Relaxed structures from a DFT study of these cases:
- an O vacancy near the interface of amorphous Al2O3 on amorphous In3GaZn2O8
- an O vacancy with added H near the interface of amorphous Al2O3 on amorphous In3GaZn2O8

They can include metastable forms and reference structures, such as a clean host or a free molecule. Learned potentials proposed many of the starting structures, and made any amorphous part.

A periodic cell (Al52Ga10HIn30O157Zn20, charge +1), relaxed in r2SCAN:
270
Lattice="11 0 0 0 11 0 0 0 26.1985" pbc="T T T"
O 0.359 10.126 0.212
In 8.299 3.511 0.307
O 7.535 9.457 0.254
In 2.542 3.782 0.579
O 5.583 7.123 0.598
Zn 6.87 0.2 0.819
Zn 3.557 0.389 0.771
Ga 5.743 5.24 1.036
O 9.257 5.193 0.993
O 5.969 3.196 1.135
In 3.512 7.47 1.094
In 9.397 9.155 1.107
O 1.359 7.779 1.193
O 3.859 5.231 1.4
In 0.105 6.087 1.425
Zn 0.045 2.557 1.552
O 9.19 2.277 1.704
O 3.282 9.711 1.723
O 3.286 2.099 1.893
Zn 1.346 9.747 1.957
O 1.04 4.067 2.283
O 5.815 0.139 2.457
O 0.851 0.891 2.496
O 9.405 7.54 2.454
O 8.834 10.566 2.585
Zn 8.449 5.756 2.665
In 5.319 2.164 2.78
O 6.523 5.638 2.762
O 3.966 7.299 3.164
Ga 10.343 0.209 3.41
Ga 2.304 1.632 3.433
Zn 4.105 5.219 3.387
Zn 8.861 2.808 3.505
O 0.224 9.535 3.636
In 4.292 9.521 3.55
O 0.544 6.596 3.652
O 7.16 2.043 3.901
O 9.422 4.575 4.023
In 7.265 10.755 4.128
O 3.445 0.403 4.247
O 4.674 3.56 4.196
Zn 2.305 7.192 4.239
Ga 10.157 7.806 4.157
O 6.153 8.972 4.205
In 0.622 4.513 4.323
O 10.014 1.536 4.591
In 6.405 6.934 4.552
O 2.65 5.37 4.817
O 1.742 2.643 4.874
O 8.513 7.204 5.082
O 2.953 8.752 5.213
Zn 1.19 9.559 5.357
In 6.306 2.939 5.592
O 6.813 5.045 5.686
O 8.668 10.229 5.738
O 6.237 0.596 5.855
O 10.811 8.214 5.937
Zn 4.218 0.602 5.983
In 3.136 3.951 6.147
In 8.924 5.084 6.059
O 0.069 4.918 6.325
O 5.294 7.078 6.368
In 9.183 1.132 6.466
Zn 1.221 1.627 6.515
O 4.494 2.449 6.601
O 8.13 3.009 6.743
In 8.823 8.469 6.933
O 1.327 10.698 6.872
Zn 0.359 6.654 7.056
In 3.865 8.288 7.109
Zn 5.868 5.527 7.343
O 4.346 10.351 7.516
O 10.676 1.881 7.582
O 2.093 2.957 7.698
O 9.321 6.505 7.696
In 6.471 10.858 7.788
O 1.785 7.835 7.876
O 4.173 4.797 8.094
Ga 0.928 9.55 8.221
O 7.208 8.961 8.271
O 8.332 0.674 8.387
In 3.964 2.644 8.668
O 5.892 1.695 8.834
O 10.174 9.259 8.809
In 7.731 2.811 8.853
O 6.812 4.823 8.945
In 0.357 3.095 9.071
Zn 8.599 5.644 9.284
O 4.378 8.222 9.297
In 3.901 10.274 9.625
O 9.418 3.874 9.684
Zn 2.229 7.581 9.812
O 3.139 1.158 9.884
O 1.812 9.727 9.873
In 9.293 0.122 10.129
In 4.838 5.226 10.079
In 6.496 8.354 10.149
O 1.802 3.884 10.326
Ga 10.093 8.116 10.346
O 8.444 7.266 10.419
O 10.832 1.438 10.453
O 0.471 6.975 10.594
O 5.769 10.437 10.648
Zn 1.477 0.526 10.721
O 4.62 3.23 10.725
Zn 5.897 1.553 10.834
O 7.884 1.66 10.907
O 3.158 6.364 10.979
O 5.946 6.54 11.192
Ga 2.91 2.979 11.531
O 9.821 9.575 11.522
In 9.257 2.924 11.826
In 1.346 5.426 11.841
Zn 7.838 6.381 12.12
In 4.322 7.612 12.243
O 2.234 1.425 12.348
O 10.905 3.93 12.389
O 7.972 4.528 12.532
O 6.178 8.583 12.598
H 4.043 1.269 12.836
O 5.034 1.294 12.841
O 2.877 4.247 12.832
Zn 5.674 10.4 12.756
O 10.044 1.424 13.316
Ga 9.924 8.989 13.302
O 8.652 7.617 13.437
In 2.488 9.467 13.461
Ga 0.878 1.467 13.625
O 0.623 8.386 13.744
O 0.775 5.714 13.941
O 3.656 7.008 14.046
Al 10.961 4.196 14.12
Zn 3.971 5.026 14.137
O 5.673 4.038 14.188
Al 7.568 4.244 14.227
Ga 5.794 2.229 14.325
O 7.627 2.41 14.398
O 1.374 10.941 14.5
In 7.08 8.432 14.569
O 6.351 10.431 14.613
O 0.946 2.896 14.768
O 9.413 9.94 14.816
O 9.414 4.465 14.942
Al 0.714 7.089 14.956
In 9.118 1.088 15.201
O 7.298 5.702 15.345
O 2.997 9.211 15.561
O 5.191 1.556 15.938
O 10.164 7.229 15.851
Al 3.644 7.517 15.867
O 5.62 7.63 15.945
Al 8.988 5.895 15.951
O 4.066 5.678 16.106
Al 6.12 0.035 16.246
O 1.911 6.777 16.174
Al 1.825 10.432 16.187
Al 9.737 8.946 16.289
O 2.939 3.442 16.418
Al 5.797 5.79 16.428
Al 1.23 2.597 16.544
O 8.046 8.499 16.601
O 10.367 2.021 16.691
Al 2.384 5.117 16.732
O 7.782 0.4 16.759
O 2.011 1.043 16.859
O 0.288 9.653 16.9
Al 4.491 2.852 17.007
O 0.587 4.271 17.093
O 5.777 4.094 17.233
O 5.469 9.822 17.353
Al 9.794 3.524 17.461
O 8.882 5.089 17.515
Al 6.529 8.254 17.479
O 8.059 2.819 17.88
O 3.838 7.727 17.859
O 6.635 6.374 17.971
Al 7.284 4.383 18.141
O 2.591 10.181 18.174
Al 7.897 1.161 18.353
Al 4.098 9.368 18.362
O 4.182 1.946 18.462
O 2.507 5.278 18.484
Al 0.824 9.571 18.64
Al 2.506 1.051 18.694
O 1.404 2.519 18.785
Al 2.701 6.937 18.953
Al 1.078 4.335 19.096
O 6.457 0.545 19.196
O 1.306 7.957 19.16
O 6.811 8.535 19.234
O 10.181 3.453 19.26
O 10.139 9.058 19.269
O 9.321 0.823 19.363
O 0.797 0.162 19.541
Al 10.874 1.801 19.541
O 0.007 5.712 19.509
Al 7.201 6.804 19.685
O 7.498 4.701 19.892
Al 10.651 7.412 19.928
Al 5.034 1.484 19.966
Al 9.412 5.018 20.037
O 8.901 6.794 20.066
O 4.528 9.334 20.15
Al 6.372 9.962 20.317
Al 9.464 10.304 20.277
O 3.324 0.811 20.409
O 3.43 6.77 20.546
O 5.872 2.809 20.934
O 1.833 4.273 20.887
O 5.919 6.373 20.854
O 7.963 10.179 21.103
O 0.429 1.868 21.275
Al 6.098 4.622 21.293
Al 4.818 7.74 21.301
Al 0.948 0.158 21.444
O 5.542 0.33 21.423
Al 3.763 10.418 21.517
Al 2.934 5.468 21.614
O 0.137 7.407 21.645
O 2.046 9.784 21.559
O 9.759 4.658 21.745
O 10.407 10.377 21.743
O 6.173 8.742 21.97
Al 1.371 3.063 22.082
O 4.352 4.549 22.183
Al 6.426 1.678 22.257
Al 1.688 8.132 22.404
Al 0.148 5.746 22.561
O 3.632 8.295 22.579
O 8.116 2.136 22.688
Al 7.567 9.486 22.675
O 7.144 4.768 22.806
O 1.929 6.304 22.788
Al 8.699 3.863 22.91
O 2.767 2.368 22.971
O 0.694 4.053 23.31
O 3.938 10.876 23.334
Al 10.478 9.993 23.45
O 0.979 0.393 23.452
Al 4.121 3.377 23.494
O 9.007 8.861 23.496
O 7.026 10.971 23.641
O 5.563 2.344 23.676
Al 2.612 0.849 23.889
O 0.744 8.781 23.887
O 10.148 5.944 24.007
O 5.02 6.419 24.038
Al 8.343 1.215 24.238
Al 6.558 5.72 24.21
Al 4.127 7.867 24.204
Al 5.366 10.746 24.377
Al 9.313 7.37 24.484
O 9.791 0.286 24.584
O 9.274 3.498 24.557
O 7.588 7.063 24.821
O 5.37 9.045 24.824
Al 10.966 4.113 24.896
O 3.999 3.397 25.271
Al 0.468 0.711 25.37
O 2.811 8.034 25.353
O 2.293 0.746 25.576
Al 5.664 2.583 25.587
O 6.575 4.569 25.554
O 7.426 1.749 25.656
Al 1.018 8.439 25.654
O 5.152 0.743 25.837
O 0.365 2.469 25.8
Al 6.559 8.163 25.806
O 10.252 7.826 25.9
O 1.039 5.049 25.976

A periodic cell (Al52Ga10HIn30O157Zn20, charge +2, net moment 1 μB), relaxed in r2SCAN:
270
Lattice="11 0 0 0 11 0 0 0 26.1985" pbc="T T T"
O 0.321 10.075 0.217
O 7.536 9.484 0.255
In 8.239 3.522 0.389
In 2.564 3.779 0.624
O 5.548 7.171 0.603
Zn 6.897 0.243 0.775
Zn 3.58 0.366 0.764
O 9.245 5.18 0.998
Ga 5.741 5.288 1.024
O 5.985 3.22 1.138
In 3.482 7.472 1.089
In 9.396 9.119 1.07
O 1.33 7.749 1.165
O 3.866 5.237 1.414
In 0.098 6.053 1.408
Zn 0.063 2.49 1.596
O 9.204 2.248 1.697
O 3.284 9.69 1.719
O 3.31 2.074 1.901
Zn 1.352 9.716 1.949
O 1.064 4.02 2.278
O 5.848 0.139 2.425
O 9.457 7.513 2.421
O 0.886 0.841 2.513
O 8.882 10.526 2.581
O 6.549 5.648 2.734
Zn 8.483 5.739 2.69
In 5.344 2.155 2.773
O 3.982 7.288 3.155
Ga 10.373 0.154 3.435
Ga 2.342 1.585 3.444
Zn 4.142 5.211 3.403
Zn 8.906 2.779 3.506
In 4.324 9.495 3.527
O 0.586 6.555 3.632
O 0.27 9.493 3.647
O 7.194 2.026 3.883
O 9.479 4.544 4.011
Ga 10.217 7.783 4.125
In 7.306 10.741 4.089
O 3.503 0.374 4.249
O 4.709 3.541 4.216
Zn 2.335 7.159 4.237
O 6.189 8.967 4.184
In 0.678 4.482 4.323
In 6.46 6.932 4.502
O 10.069 1.522 4.581
O 2.687 5.336 4.833
O 1.794 2.603 4.889
O 8.569 7.18 5.035
O 2.979 8.731 5.197
Zn 1.223 9.538 5.378
In 6.359 2.902 5.586
O 6.898 5.005 5.617
O 8.753 10.212 5.681
O 6.315 0.564 5.851
O 10.865 8.171 5.92
Zn 4.291 0.545 5.978
In 8.987 5.05 6.043
In 3.203 3.888 6.138
O 0.123 4.881 6.327
O 5.33 7.026 6.282
In 9.235 1.109 6.451
Zn 1.268 1.6 6.532
O 4.564 2.379 6.623
O 8.166 2.977 6.759
In 8.888 8.442 6.863
O 1.381 10.675 6.895
Zn 0.42 6.623 7.045
In 3.909 8.233 7.047
Zn 5.944 5.492 7.24
O 4.426 10.289 7.509
O 10.712 1.893 7.573
O 2.169 2.898 7.745
O 9.38 6.487 7.668
In 6.547 10.805 7.771
O 1.827 7.809 7.876
O 4.237 4.745 7.973
O 7.263 8.877 8.168
Ga 1.01 9.527 8.25
O 8.398 0.616 8.363
In 4.045 2.551 8.683
O 10.252 9.261 8.831
O 5.963 1.593 8.934
In 7.791 2.761 8.861
O 6.87 4.818 8.878
In 0.431 3.055 9.085
Zn 8.677 5.608 9.236
O 4.442 8.06 9.168
In 4.033 10.168 9.617
O 9.486 3.862 9.7
Zn 2.327 7.598 9.81
O 3.319 1.059 9.945
In 4.894 5.246 9.89
O 1.936 9.687 9.898
In 6.508 8.194 9.994
In 9.386 0.117 10.106
Ga 10.135 8.117 10.343
O 10.946 1.4 10.441
O 1.854 3.827 10.413
O 8.504 7.219 10.406
O 0.538 7.002 10.607
Zn 1.626 0.555 10.732
O 4.672 3.307 10.668
O 5.87 10.108 10.682
Zn 5.984 1.533 10.928
O 7.998 1.663 10.858
O 3.214 6.325 10.925
O 6.072 6.43 11.181
O 9.841 9.569 11.523
Ga 3.084 3.017 11.617
In 1.345 5.405 11.749
In 9.292 2.948 11.839
Zn 7.97 6.317 12.108
O 2.21 1.562 12.354
O 10.847 4.116 12.438
In 4.492 6.693 12.527
O 7.949 4.491 12.577
O 5.267 1.202 12.679
O 3.148 4.506 12.808
Zn 5.489 10.301 12.753
O 5.513 8.411 13.023
O 10.062 1.488 13.308
Ga 9.839 9.036 13.305
O 8.492 7.728 13.373
Ga 0.882 1.515 13.604
In 2.382 9.463 13.556
O 0.519 8.395 13.793
H 2.469 6.55 13.991
O 3.154 7.261 13.999
O 0.929 5.755 14.06
Ga 5.887 1.998 14.194
O 5.631 3.86 14.207
Al 10.963 4.293 14.174
Al 7.491 4.199 14.26
O 7.681 2.409 14.46
O 1.31 10.997 14.538
Zn 3.756 4.223 14.566
In 6.945 8.457 14.585
O 6.388 10.483 14.613
O 0.996 2.974 14.727
O 9.381 9.979 14.828
O 9.409 4.557 14.975
Al 0.602 7.148 15.057
In 9.127 1.089 15.197
O 7.194 5.7 15.325
O 2.973 9.299 15.611
O 5.233 1.544 15.923
O 10.048 7.284 15.872
O 3.955 5.759 15.968
Al 8.872 5.953 15.966
Al 3.547 7.614 16.004
O 5.495 7.647 15.97
Al 1.788 10.51 16.235
Al 6.148 0.034 16.269
O 3.007 3.503 16.305
O 1.82 6.893 16.284
Al 9.646 9.018 16.325
Al 5.695 5.827 16.42
Al 1.181 2.638 16.516
O 10.361 2.095 16.644
O 7.952 8.505 16.581
Al 2.296 5.186 16.747
O 7.819 0.38 16.793
O 2.014 1.132 16.857
O 0.235 9.71 16.905
Al 4.533 2.813 16.99
O 0.617 4.33 17.015
O 5.702 4.152 17.221
Al 9.733 3.568 17.423
O 5.428 9.838 17.357
O 8.827 5.136 17.518
Al 6.457 8.268 17.501
O 8.005 2.861 17.84
O 3.784 7.77 17.898
O 6.567 6.402 17.959
Al 7.221 4.426 18.134
O 2.549 10.239 18.155
Al 7.871 1.204 18.358
Al 4.054 9.427 18.386
O 4.159 1.997 18.468
O 2.502 5.307 18.486
Al 0.78 9.624 18.649
Al 2.482 1.114 18.715
O 1.386 2.587 18.774
Al 2.646 6.97 18.997
Al 1.067 4.378 19.137
O 6.419 0.591 19.167
O 10.164 3.502 19.196
O 1.271 8.017 19.171
O 6.762 8.555 19.242
O 10.093 9.11 19.251
O 9.299 0.886 19.36
O 10.987 5.767 19.446
O 0.773 0.222 19.53
Al 10.849 1.857 19.544
Al 7.159 6.824 19.695
O 7.46 4.752 19.873
Al 10.61 7.457 19.916
Al 5.023 1.541 19.989
Al 9.385 5.058 19.979
O 8.87 6.829 20.032
O 4.484 9.377 20.152
Al 6.333 10.002 20.314
Al 9.43 10.36 20.269
O 3.293 0.871 20.408
O 3.379 6.803 20.578
O 1.792 4.325 20.913
O 5.877 6.404 20.864
O 5.869 2.846 20.959
O 7.927 10.231 21.079
O 0.409 1.914 21.266
Al 6.083 4.65 21.323
Al 4.787 7.777 21.323
O 5.519 0.379 21.398
Al 0.924 0.201 21.458
O 2.023 9.822 21.538
Al 3.739 10.475 21.509
O 9.795 4.654 21.647
O 0.102 7.44 21.628
Al 2.898 5.51 21.667
O 10.377 10.419 21.729
O 6.135 8.801 21.966
Al 1.329 3.102 22.103
O 4.32 4.585 22.206
Al 6.47 1.692 22.299
Al 1.652 8.17 22.396
Al 0.071 5.772 22.543
O 3.585 8.319 22.587
O 8.132 2.291 22.68
Al 7.519 9.584 22.672
O 7.141 4.863 22.817
O 1.847 6.327 22.82
O 2.723 2.419 23.005
Al 8.764 4.078 22.969
O 0.607 4.066 23.336
O 3.93 10.924 23.308
O 0.971 0.427 23.426
Al 10.418 10.021 23.433
Al 4.104 3.404 23.509
O 8.947 8.916 23.483
O 6.993 0.096 23.572
O 5.549 2.392 23.681
O 9.8 5.894 23.802
Al 2.599 0.87 23.886
O 0.701 8.818 23.866
O 4.967 6.463 24.044
Al 6.511 5.78 24.218
Al 4.101 7.927 24.211
Al 8.498 1.5 24.257
Al 5.368 10.818 24.349
Al 9.215 7.392 24.429
O 9.794 0.331 24.579
O 9.298 3.362 24.593
O 7.514 7.128 24.836
O 5.346 9.114 24.818
Al 0.021 3.887 24.963
O 3.982 3.408 25.29
O 2.777 8.054 25.346
Al 0.482 0.626 25.377
O 2.3 0.634 25.564
Al 5.658 2.606 25.581
O 6.561 4.617 25.555
Al 0.985 8.418 25.624
O 7.422 1.792 25.652
O 5.15 0.781 25.831
O 0.424 2.361 25.846
O 10.234 7.767 25.818
Al 6.515 8.227 25.818
O 0.996 4.976 25.965

A periodic cell (Al52Ga10HIn30O157Zn20, charge +3), relaxed in r2SCAN:
270
Lattice="11 0 0 0 11 0 0 0 26.1985" pbc="T T T"
O 0.32 10.066 0.223
O 7.53 9.478 0.267
In 8.246 3.524 0.39
In 2.562 3.777 0.636
O 5.546 7.158 0.617
Zn 6.892 0.237 0.785
Zn 3.581 0.358 0.77
O 9.218 5.192 1.02
Ga 5.739 5.281 1.046
In 3.48 7.468 1.109
In 9.396 9.12 1.071
O 5.987 3.221 1.157
O 1.329 7.74 1.176
O 3.863 5.23 1.435
In 0.086 6.049 1.408
Zn 0.065 2.483 1.599
O 9.205 2.249 1.704
O 3.286 9.688 1.743
O 3.316 2.063 1.918
Zn 1.351 9.713 1.948
O 1.052 4.024 2.284
O 5.843 0.136 2.447
O 9.467 7.514 2.425
O 0.882 0.835 2.517
O 8.876 10.526 2.586
Zn 8.451 5.767 2.703
In 5.35 2.155 2.788
O 6.519 5.647 2.787
O 3.979 7.285 3.181
Ga 10.363 0.158 3.442
Ga 2.34 1.568 3.449
Zn 4.151 5.208 3.419
Zn 8.901 2.788 3.505
O 0.271 9.495 3.649
In 4.319 9.495 3.557
O 0.599 6.554 3.659
O 7.199 2.023 3.92
O 9.457 4.556 4.021
Ga 10.231 7.787 4.118
In 7.291 10.732 4.095
O 4.703 3.529 4.243
O 6.18 8.956 4.217
O 3.465 0.354 4.306
In 0.67 4.478 4.327
Zn 2.35 7.153 4.28
O 10.086 1.543 4.582
In 6.426 6.931 4.578
O 1.795 2.606 4.883
O 2.694 5.331 4.865
O 8.568 7.178 5.037
O 3.019 8.718 5.249
Zn 1.262 9.539 5.344
In 6.343 2.908 5.603
O 8.766 10.233 5.647
O 6.849 5.025 5.711
O 6.251 0.541 5.854
O 10.884 8.182 5.921
In 8.966 5.076 6.036
Zn 4.235 0.547 6.05
In 3.207 3.864 6.139
O 0.105 4.854 6.339
In 9.217 1.125 6.433
O 5.353 7.076 6.423
Zn 1.261 1.574 6.489
O 4.575 2.394 6.683
O 8.159 2.991 6.777
In 8.909 8.464 6.826
O 1.462 10.657 6.869
Zn 0.419 6.61 7.004
In 3.923 8.299 7.14
Zn 5.891 5.486 7.35
O 10.734 1.754 7.597
O 2.163 2.871 7.717
O 9.381 6.505 7.658
O 4.39 10.329 7.69
In 6.493 10.862 7.791
O 1.851 7.788 7.86
O 7.273 8.931 8.089
O 4.244 4.754 8.152
Ga 1.036 9.527 8.217
O 8.363 0.631 8.349
In 4.009 2.607 8.745
O 10.275 9.236 8.809
In 7.783 2.771 8.864
O 5.939 1.623 8.983
In 0.43 3.003 9.049
O 6.884 4.881 9.028
Zn 8.764 5.588 9.227
O 4.457 8.099 9.39
O 9.511 3.834 9.666
Zn 2.257 7.446 9.738
In 6.657 8.197 9.884
O 1.927 9.678 9.865
In 4.062 10.197 9.88
In 9.353 0.08 10.062
O 3.307 1.129 10.114
In 4.987 5.216 10.109
Ga 10.214 8.08 10.323
O 1.902 3.603 10.398
O 8.56 7.204 10.387
O 10.873 1.393 10.454
O 0.552 6.881 10.6
Zn 1.5 0.446 10.684
O 4.712 3.287 10.761
O 6.064 10.014 10.821
O 7.994 1.661 10.856
O 3.199 6.219 10.949
Zn 6.037 1.766 10.99
O 6.043 6.717 11.368
O 9.925 9.562 11.481
Ga 3.093 2.641 11.613
In 1.442 5.191 11.733
In 9.319 2.896 11.814
In 4.301 7.586 12.008
Zn 7.971 6.321 12.078
O 3.787 9.571 12.186
O 2.127 1.175 12.413
O 10.863 4.019 12.431
O 7.964 4.5 12.511
O 5.246 1.37 12.711
Zn 5.569 10.477 12.699
O 2.911 4.028 12.849
O 8.424 7.842 13.239
O 10.001 1.378 13.303
Ga 9.866 9.089 13.267
Ga 0.811 1.461 13.635
In 2.325 9.642 13.621
O 0.563 8.417 13.696
H 2.796 6.611 13.836
O 3.389 7.385 13.893
O 0.985 5.727 13.975
Ga 5.869 2.189 14.203
O 5.694 4.022 14.247
Al 0.013 4.272 14.15
Al 7.572 4.267 14.222
O 7.689 2.461 14.445
Zn 3.789 4.349 14.442
O 6.223 10.24 14.524
O 0.935 2.906 14.744
O 1.177 10.974 14.668
In 7.202 8.418 14.756
O 9.326 9.907 14.847
O 9.44 4.564 14.904
Al 0.662 7.133 14.934
In 9.117 1.107 15.211
O 7.301 5.796 15.291
O 3.015 9.348 15.601
O 5.194 1.535 15.844
O 10.097 7.275 15.776
O 3.995 5.789 15.909
O 5.574 7.667 15.91
Al 8.971 5.91 15.97
Al 3.602 7.642 15.957
O 1.871 6.914 16.17
Al 6.056 10.994 16.165
O 3.008 3.532 16.264
Al 5.746 5.812 16.344
Al 1.812 10.506 16.32
Al 9.73 8.981 16.362
Al 1.2 2.642 16.525
O 7.721 0.381 16.69
O 10.361 2.058 16.674
Al 2.314 5.2 16.697
O 8.044 8.496 16.715
O 2.062 1.147 16.871
Al 4.516 2.823 16.948
O 0.267 9.687 16.949
O 0.614 4.336 16.982
O 5.731 4.139 17.149
O 5.437 9.82 17.332
Al 9.726 3.517 17.458
O 8.837 5.089 17.497
Al 6.47 8.248 17.535
O 7.995 2.822 17.837
O 6.565 6.39 17.932
O 3.814 7.772 17.86
Al 7.217 4.398 18.119
O 2.564 10.23 18.155
Al 7.846 1.151 18.31
O 4.191 2.013 18.445
O 2.506 5.321 18.44
Al 4.075 9.423 18.39
Al 2.506 1.134 18.721
Al 0.804 9.608 18.699
O 1.385 2.592 18.757
Al 2.689 6.965 18.985
Al 1.09 4.382 19.128
O 6.418 0.55 19.159
O 10.153 3.476 19.21
O 1.3 7.991 19.17
O 9.296 0.837 19.303
O 6.747 8.528 19.265
O 10.118 9.088 19.272
O 10.988 5.747 19.435
O 0.79 0.221 19.534
Al 10.847 1.834 19.537
Al 7.162 6.788 19.697
O 7.46 4.747 19.852
Al 10.621 7.433 19.922
Al 5.048 1.536 19.977
Al 9.389 5.039 19.987
O 8.877 6.811 20.018
O 4.483 9.369 20.153
Al 6.332 9.986 20.334
Al 9.426 10.341 20.27
O 3.32 0.875 20.386
O 3.406 6.783 20.568
O 1.811 4.316 20.896
O 5.89 6.388 20.878
O 5.884 2.837 20.957
O 7.929 10.215 21.086
O 0.411 1.911 21.258
Al 6.078 4.636 21.34
Al 4.796 7.761 21.339
O 5.526 0.375 21.398
Al 0.917 0.2 21.478
O 2.028 9.827 21.533
Al 3.746 10.482 21.506
O 0.107 7.431 21.63
O 9.798 4.646 21.653
Al 2.907 5.502 21.667
O 10.373 10.416 21.732
O 6.131 8.799 21.975
Al 1.335 3.099 22.095
O 4.323 4.571 22.212
Al 6.473 1.685 22.308
Al 1.656 8.166 22.402
Al 0.073 5.767 22.553
O 3.58 8.306 22.589
O 8.136 2.283 22.69
Al 7.519 9.576 22.684
O 7.144 4.852 22.826
O 1.852 6.318 22.814
O 2.724 2.41 23.002
Al 8.768 4.071 22.979
O 0.616 4.061 23.332
O 3.935 10.919 23.308
O 0.972 0.424 23.425
Al 10.413 10.01 23.439
Al 4.101 3.394 23.519
O 8.946 8.904 23.49
O 6.994 0.09 23.58
O 5.549 2.386 23.688
O 9.799 5.886 23.806
Al 2.602 0.862 23.89
O 0.704 8.813 23.869
O 4.97 6.46 24.038
Al 6.51 5.77 24.228
Al 4.099 7.92 24.218
Al 8.498 1.49 24.267
Al 9.212 7.38 24.44
Al 5.368 10.812 24.359
O 9.796 0.321 24.584
O 9.307 3.355 24.601
O 7.512 7.118 24.849
O 5.343 9.107 24.828
Al 0.033 3.87 24.961
O 3.978 3.398 25.301
Al 0.485 0.615 25.382
O 2.778 8.044 25.358
O 2.303 0.613 25.565
Al 5.662 2.607 25.591
O 6.551 4.605 25.564
Al 0.987 8.408 25.631
O 7.424 1.791 25.663
O 5.153 0.777 25.843
O 10.235 7.758 25.825
Al 6.511 8.217 25.83
O 0.434 2.349 25.851
O 0.99 4.966 25.97
